Relaxed point defects in LaCdNi4 (F-43m)

Each is one defect in a periodic cell, named by the atoms that it adds and removes. Nearby atoms may have rearranged, and its site needn't be the most stable one. Unless it was free, the lattice is the bulk crystal's, which may come from another functional.

One interstitial H atom (Cd2HLa2Ni8, net moment 0.9 μB), relaxed in r2SCAN with the lattice free:
13
Lattice="-3.5878 0 3.5878 3.5878 0 3.5878 0 7.1705 0" pbc="T T T"
Ni 0.886 4.484 0.893
Cd 1.789 1.781 1.797
Ni -0.85 0.8 2.745
Ni 2.693 4.484 2.701
Ni 0.886 6.249 2.701
La -0.004 3.585 3.591
La 3.583 7.148 3.591
Ni 0.842 0.8 4.437
Ni 2.737 2.763 4.437
Ni -0.894 6.249 4.481
H 1.789 1.781 5.385
Cd 1.789 5.367 5.385
Ni 0.842 2.763 6.333
